Relaxed structures from a DFT study of interstitial H near the interface of SiO2 on the polar faces of GaN

They can include metastable forms and reference structures, such as a clean host or a free molecule. Learned potentials proposed many of the starting structures, and made any amorphous part.

A periodic cell (Ga158H13N150O146Si66, net moment 1 μB), relaxed in HSE06:
533
Lattice="11.0371 11.4701 0 -11.9201 11.4701 0 0.483 -0.349 25.1699" pbc="T T T"
N -9.163 8.857 0.444
N -3 7.215 0.487
N -3.443 18.687 0.522
N -6.874 11.123 0.613
N -2.087 4.196 0.708
N 0.145 6.52 0.718
N -6.055 8.015 0.689
N 5.442 8.025 0.748
N 4.607 11.101 0.669
N -2.529 15.662 0.709
N 5.812 16.351 0.74
N 2.791 17.205 0.718
N -0.309 17.953 0.728
N 3.227 5.728 0.785
N -0.733 9.572 0.846
N -3.745 10.355 0.846
N 1.459 11.874 0.802
N 0.583 14.93 0.85
N -5.664 16.361 0.769
N -1.198 21.044 0.837
N -1.158 1.2 0.919
N 1.023 3.483 0.867
N 7.733 10.362 0.879
N -10.018 11.945 0.859
N -1.597 12.663 0.91
N -4.711 13.402 0.908
N 6.767 13.405 0.912
N 2.382 8.801 0.973
N -7.793 14.19 0.983
N 3.674 14.176 0.975
Ga -7.392 9.354 1.219
Ga -3.46 5.445 1.254
Ga -1.213 7.749 1.272
Ga -4.266 8.548 1.316
Ga -10.436 10.1 1.321
Ga -3.896 16.912 1.276
Ga 1.452 18.538 1.269
Ga -1.648 19.212 1.264
Ga -2.491 2.447 1.447
Ga -0.345 4.764 1.352
Ga 5.01 6.209 1.413
Ga 1.883 6.994 1.434
Ga 7.229 8.551 1.361
Ga 4.171 9.357 1.411
Ga 1.035 10.089 1.433
Ga -5.149 11.588 1.389
Ga 6.332 11.599 1.418
Ga 3.275 12.336 1.37
Ga -8.188 12.355 1.368
Ga -2.929 13.909 1.442
Ga 2.334 15.464 1.435
Ga -0.783 16.208 1.365
Ga 4.566 17.676 1.367
Ga 0.571 1.716 1.508
Ga 2.78 3.983 1.471
Ga -2.011 10.892 1.492
Ga 9.469 10.9 1.509
Ga 0.147 13.152 1.475
Ga -6.027 14.662 1.54
Ga 5.441 14.66 1.527
N -7.379 9.321 3.22
N -0.325 4.733 3.32
N -3.414 5.504 3.25
N -6.486 6.26 3.308
N -1.219 7.78 3.262
N -4.281 8.539 3.272
N 7.21 8.539 3.311
N -10.448 10.076 3.284
N -5.16 11.594 3.348
N -8.233 12.361 3.344
N -0.764 16.196 3.321
N -3.851 16.971 3.267
N 1.466 18.522 3.25
N -1.656 19.25 3.252
N 0.59 1.685 3.427
N -2.518 2.446 3.397
N 2.778 3.971 3.4
N 4.996 6.26 3.354
N 1.897 7.014 3.378
N 4.142 9.325 3.363
N 1.02 10.083 3.37
N -2.054 10.847 3.418
N 9.429 10.852 3.431
N 6.323 11.601 3.374
N 3.239 12.357 3.351
N 0.157 13.144 3.405
N -2.958 13.911 3.393
N 5.432 14.666 3.441
N 2.333 15.451 3.368
N -6.042 14.663 3.452
Ga -2.969 7.265 3.939
Ga -6.057 8.053 3.917
Ga -9.122 8.821 3.93
Ga 2.782 17.245 3.945
Ga -0.31 17.995 3.905
Ga -1.182 1.178 4.032
Ga 1.003 3.481 4.008
Ga -2.097 4.25 3.961
Ga -5.157 5.003 3.976
Ga 3.236 5.753 4.007
Ga 0.108 6.517 3.958
Ga 5.45 8.039 3.992
Ga 2.361 8.814 3.981
Ga -0.741 9.544 3.982
Ga -3.836 10.317 3.968
Ga 7.649 10.321 3.991
Ga -6.926 11.079 3.963
Ga 4.563 11.102 4.017
Ga -10.002 11.852 3.971
Ga 1.475 11.859 4.006
Ga -1.619 12.642 4.019
Ga -4.718 13.371 4.014
Ga 6.76 13.383 4.019
Ga -7.825 14.145 4.019
Ga 3.647 14.153 4.004
Ga 0.565 14.942 3.989
Ga -2.535 15.714 3.966
Ga -5.591 16.467 3.997
Ga -3.395 18.732 3.953
Ga -1.167 21.015 3.953
N 1.001 3.465 5.939
N -2.102 4.249 5.914
N -5.169 5.005 5.923
N 3.243 5.755 5.941
N 0.122 6.519 5.918
N -2.971 7.278 5.902
N 5.444 8.041 5.948
N -6.048 8.051 5.89
N -9.123 8.829 5.892
N 2.358 8.827 5.937
N -0.733 9.555 5.927
N -3.839 10.322 5.924
N 7.644 10.323 5.944
N -6.927 11.088 5.926
N -10.02 11.852 5.923
N 1.459 11.858 5.949
N -4.738 13.384 5.949
N 0.56 14.931 5.923
N -2.541 15.715 5.917
N -5.605 16.469 5.943
N 2.792 17.236 5.89
N -0.307 17.992 5.877
N -3.403 18.745 5.914
N -1.165 21.027 5.905
N 4.555 11.1 5.967
N -1.626 12.634 5.967
N 9.851 12.636 5.977
N 6.74 13.391 5.953
N -7.835 14.16 5.967
N 3.641 14.166 5.954
Ga -0.33 4.727 6.549
Ga 1.911 7.033 6.526
Ga -2.973 13.922 6.536
Ga 8.505 13.927 6.539
Ga 2.312 15.468 6.548
Ga -0.765 16.202 6.529
Ga 1.471 18.51 6.502
Ga -1.638 19.261 6.541
Ga 0.601 1.673 6.571
Ga 2.754 3.986 6.575
Ga -3.422 5.51 6.59
Ga -6.49 6.273 6.564
Ga 4.998 6.263 6.605
Ga -1.213 7.79 6.557
Ga -4.288 8.547 6.567
Ga 7.206 8.546 6.593
Ga -7.361 9.309 6.569
Ga 4.124 9.311 6.596
Ga 1.018 10.082 6.591
Ga -2.064 10.823 6.551
Ga 9.425 10.821 6.55
Ga -5.159 11.597 6.566
Ga 6.328 11.605 6.584
Ga -8.264 12.36 6.558
Ga 3.215 12.371 6.574
Ga 0.155 13.148 6.574
Ga -6.053 14.684 6.563
Ga 5.422 14.691 6.553
Ga -3.857 16.977 6.601
Ga 0.581 21.551 6.575
N 1.931 7.039 8.45
N 1.488 18.516 8.43
N 0.611 1.666 8.527
N 2.718 4.005 8.511
N -0.336 4.711 8.488
N -1.217 7.795 8.504
N -4.28 8.555 8.531
N -7.35 9.311 8.544
N -2.045 10.812 8.497
N 9.442 10.81 8.498
N -5.153 11.605 8.521
N 6.331 11.609 8.535
N -8.276 12.368 8.508
N 3.203 12.373 8.518
N 0.165 13.141 8.528
N -2.995 13.923 8.464
N 8.485 13.925 8.465
N -6.072 14.697 8.509
N 5.405 14.701 8.498
N 2.276 15.483 8.488
N -0.777 16.185 8.473
N 4.549 17.742 8.527
N -1.652 19.267 8.494
N -3.445 5.508 8.553
N 4.996 6.267 8.56
N 7.207 8.555 8.552
N 4.135 9.313 8.567
N 1.017 10.091 8.564
N -3.884 16.976 8.563
N 0.578 21.56 8.551
Ga 0.16 6.518 9.008
Ga -1.651 12.642 9.015
Ga 9.831 12.643 9.013
Ga -0.279 17.989 9
Ga -2.106 4.221 9.131
Ga 2.338 8.791 9.144
Ga -6.931 11.129 9.116
Ga 4.551 11.134 9.126
Ga -4.752 13.414 9.126
Ga 6.727 13.422 9.125
Ga -7.867 14.194 9.063
Ga 3.608 14.203 9.051
Ga -2.544 15.688 9.13
Ga 1.894 20.264 9.139
Ga 0.977 3.455 9.197
Ga 3.218 5.768 9.189
Ga -2.969 7.282 9.198
Ga -6.016 8.023 9.199
Ga 5.469 8.023 9.218
Ga -0.734 9.543 9.207
Ga -3.805 10.339 9.164
Ga 7.683 10.341 9.168
Ga -10.01 11.863 9.229
Ga 1.466 11.867 9.226
Ga 0.537 14.933 9.183
Ga 5.823 16.457 9.232
Ga 2.774 17.243 9.168
Ga -3.4 18.749 9.203
Ga -1.167 21.012 9.207
Ga -5.65 16.45 9.253
N 0.222 6.522 10.873
N -1.687 12.654 10.891
N 9.793 12.657 10.888
N -7.933 14.228 10.945
N 3.54 14.236 10.929
N -0.221 17.991 10.866
N -2.124 4.21 11.068
N 3.229 5.765 11.109
N 2.379 8.798 11.087
N -3.74 10.368 11.111
N 7.746 10.371 11.111
N -6.947 11.149 11.094
N 4.534 11.155 11.105
N -4.795 13.425 11.072
N 6.683 13.433 11.07
N -2.564 15.675 11.068
N 2.783 17.238 11.09
N 1.932 20.273 11.09
N 0.894 3.43 11.217
N -2.973 7.272 11.172
N -5.997 8.051 11.216
N 5.486 8.053 11.234
N -0.695 9.487 11.236
N 0.454 14.903 11.204
N 5.771 16.432 11.243
N -3.407 18.737 11.177
N -1.129 20.958 11.247
N -9.991 11.876 11.284
N 1.485 11.88 11.28
N -5.704 16.426 11.265
Ga -7.349 9.342 11.461
Ga 4.13 9.345 11.467
Ga -0.378 4.847 11.607
Ga -0.819 16.315 11.604
Ga 0.434 1.574 11.704
Ga -1.134 7.599 11.664
Ga -1.944 10.908 11.675
Ga 9.542 10.912 11.67
Ga -5.125 11.629 11.686
Ga 6.36 11.635 11.679
Ga -8.172 12.515 11.725
Ga 3.304 12.524 11.716
Ga -0.008 13.048 11.686
Ga -3.001 13.884 11.659
Ga 8.48 13.889 11.654
Ga -6.201 14.587 11.718
Ga 5.273 14.597 11.7
Ga -1.571 19.068 11.668
Ga 2.716 3.997 11.788
Ga -3.464 5.453 11.762
Ga 1.895 7 11.784
Ga 2.273 15.472 11.777
Ga -3.899 16.918 11.772
Ga 1.452 18.471 11.775
Ga -4.213 8.621 11.876
Ga 7.276 8.62 11.873
Ga 1.088 10.031 11.888
Ga 0.653 21.504 11.92
Ga 4.91 6.271 11.971
Ga 4.465 17.741 11.951
O -0.866 6.06 13.052
O -1.297 17.515 13.057
O -0.99 11.786 13.182
O 10.527 11.822 13.174
O -7.035 13.514 13.191
O 4.424 13.551 13.175
H 2.731 3.932 13.317
H 1.678 6.923 13.297
H 2.282 15.409 13.307
H 1.228 18.404 13.287
O -5.309 11.297 13.42
O 6.218 11.314 13.418
O -2.992 13.461 13.42
O 8.503 13.472 13.416
O -3.306 5.312 13.551
O 1.439 9.723 13.624
O -3.736 16.773 13.561
O -4.096 8.945 13.668
O 7.426 8.948 13.66
O -10.034 9.762 13.67
O 4.758 6.414 13.795
O 4.312 17.858 13.775
Si -1.892 5.597 14.236
Si -2.12 12.393 14.244
Si 9.386 12.414 14.237
Si -2.317 17.044 14.245
Si -4.44 10.359 14.384
Si 7.091 10.365 14.371
O -3.025 11.132 14.735
O 8.511 11.128 14.716
O 3.55 10.607 14.843
Si -6.974 13.885 14.793
Si 4.497 13.923 14.774
Si 2.353 9.491 14.907
O -5.889 15.106 14.876
O 5.593 15.13 14.863
O 2.68 19.542 14.925
O -1.343 4.273 14.954
O 3.094 8.06 14.975
Si -9.122 9.493 14.953
O -7.961 10.637 14.965
O -1.777 15.713 14.957
Si 3.897 6.668 15.138
Si 3.452 18.137 15.112
O 2.81 5.46 15.332
O -1.898 6.846 15.265
O -8.436 14.354 15.292
O 3.053 14.388 15.328
O 2.343 16.947 15.313
O -2.312 18.277 15.292
O -0.912 1.697 15.459
O -1.361 13.141 15.459
O 4.987 12.67 15.644
O 0.965 3.501 15.667
O -5.412 10.233 15.687
O 6.102 10.242 15.662
O -6.506 12.663 15.725
O 0.523 14.946 15.69
Si -0.601 3.221 15.921
Si 2.484 3.99 15.914
Si 4.732 11.086 15.852
Si -1.046 14.66 15.933
Si 2.027 15.487 15.93
O -4.149 5.848 16.016
Si -6.765 11.078 15.97
O -4.586 17.311 16.028
O 1.466 9.663 16.229
Si -5.171 15.784 16.164
Si 6.309 15.792 16.158
O 1.076 21.049 16.317
Si -3.005 6.95 16.423
Si -3.431 18.404 16.437
O -6.728 6.769 16.525
O 4.754 6.769 16.551
O 8.168 8.514 16.645
O -3.37 8.515 16.658
O -1.11 9.919 16.709
O -4.038 14.774 16.698
O 7.444 14.783 16.694
O -1.436 21.319 16.84
O 4.187 10.868 17.348
O -6.322 15.898 17.301
O 5.158 15.907 17.296
Si 0.35 9.603 17.363
Si -2.543 9.682 17.434
O -1.142 3.378 17.455
O 2.64 4.025 17.499
Si 9.005 9.642 17.467
O -7.257 10.818 17.487
O -1.597 14.805 17.467
O 2.153 15.585 17.515
Si 0.026 21.055 17.513
O 8.116 10.98 17.635
O -3.484 10.976 17.661
O -2.404 6.464 17.841
Si 4.795 17.398 17.843
Si 5.225 5.909 17.864
O -2.857 17.934 17.872
Si -2.668 3.22 18.03
O 0.312 8.112 18.034
Si -3.127 14.668 18.041
O 0.062 19.629 18.299
O 0.727 10.786 18.421
O -10.624 10.787 18.546
O -4.913 6.423 18.674
O 6.551 6.4 18.707
O -3.385 13.284 18.812
O 8.152 13.296 18.794
Si 2.681 4.83 18.878
O 4.004 5.774 18.909
O -2.097 9.269 18.943
Si 4.429 11.374 18.855
Si 7.562 11.804 18.927
Si 2.275 16.337 18.92
O 3.589 17.289 18.906
O 1.366 5.77 19.032
Si -3.378 5.971 19.04
O 9.345 9.201 18.993
Si -7.096 11.312 19.018
Si -3.977 11.795 18.984
O 5.968 11.807 19.01
O -3.142 4.366 19.083
O -3.589 15.821 19.091
Si -3.829 17.425 19.066
O -5.561 11.779 19.176
O 3.542 12.694 19.155
O 0.982 17.264 19.213
Si 0.869 7.286 19.318
O -7.996 12.642 19.259
Si 0.517 18.766 19.595
O 2.199 8.113 19.712
O 4.03 10.099 19.782
Si 0.677 11.345 19.942
O 2.791 3.653 19.966
O -7.514 10.07 19.999
O 2.442 15.131 19.963
Si -10.778 11.312 20.078
O 1.197 12.858 20.178
Si 2.675 13.562 20.223
O 1.802 19.501 20.238
O 1.606 1.373 20.32
Si -2.072 10.137 20.315
Si 9.373 10.107 20.341
O -3.379 11.077 20.314
O 8.091 11.083 20.285
Si -8.849 13.569 20.29
O -2.906 6.646 20.416
O -0.281 7.178 20.482
Si 2.818 9.351 20.527
O 10.638 11.097 20.492
O -0.832 11.162 20.467
O -3.355 18.077 20.456
O -0.729 18.627 20.645
O 1.643 10.414 20.828
Si -8.648 9.366 20.936
O -9.863 10.423 21.062
Si -1.712 7.384 21.224
Si -2.195 18.842 21.289
O -2.001 8.968 21.413
O -2.52 20.423 21.457
O 3.515 13.581 21.599
O -7.972 13.663 21.644
O 3.178 8.73 21.967
O -6.582 11.52 22.351
O 4.889 11.469 22.376
O -8.243 8.92 22.451
O -1.832 6.768 22.748
Si 4.388 12.93 22.778
Si -7.095 12.967 22.795
O -2.292 18.248 22.818
O 0.933 7.683 23.23
Si 2.203 8.678 23.248
O -5.75 8.969 23.426
O 5.657 8.953 23.438
O -5.87 13.727 23.543
O 5.602 13.717 23.517
O 4.494 15.961 23.498
O -0.869 16.095 23.549
O 0.694 19.125 23.532
O -1.665 2.25 23.619
O -3.104 4.422 23.643
O 4.89 4.455 23.576
O -0.418 4.64 23.573
O 2.325 5.115 23.602
O -4.493 6.575 23.644
O 1.77 10.214 23.635
O -2.113 13.716 23.622
O 1.9 16.52 23.565
O 6.968 6.57 23.7
O 0.688 12.628 23.742
O -3.559 15.886 23.657
O 1.123 1.177 23.752
O -3.144 8.641 23.812
Ga -5.867 10.712 23.782
O -1.556 10.651 23.841
Ga 5.58 10.685 23.833
O 9.893 10.657 23.849
O -4.12 11.223 23.817
O 3.844 18.39 23.812
Si 1.868 20.171 23.785
Ga 0.756 5.973 23.906
O 4.298 6.904 23.887
Si -2.932 7.055 23.903
O 8.281 8.646 23.859
O -9.793 10.207 23.887
O 7.324 11.218 23.859
O 3.256 12.55 23.945
Ga 0.338 17.373 23.936
O -8.224 12.542 23.95
Ga -5.324 15.485 23.981
Ga 6.17 15.465 23.95
Si -3.399 18.532 23.959
Ga -0.621 0.894 24.114
Si -1.672 3.786 24.054
Si -5.729 7.563 24.089
Si 5.738 7.572 24.149
Ga -1.058 12.364 24.104
Si -2.123 15.251 24.055
Si 3.349 16.86 24.091
Si 3.772 5.397 24.16
Si -3.021 10.167 24.248
Si 1.902 11.715 24.206
Si 8.434 10.174 24.281
Si -9.591 11.758 24.271
H 1.526 3.082 25.016
H -0.279 9.342 25
H 1.08 14.533 24.998
H -0.775 20.814 24.993
H 2.881 8.425 25.078
H -4.257 13.023 25.053
H 7.223 13.006 25.058
H 4.219 13.833 25.129
H -7.247 13.866 25.138
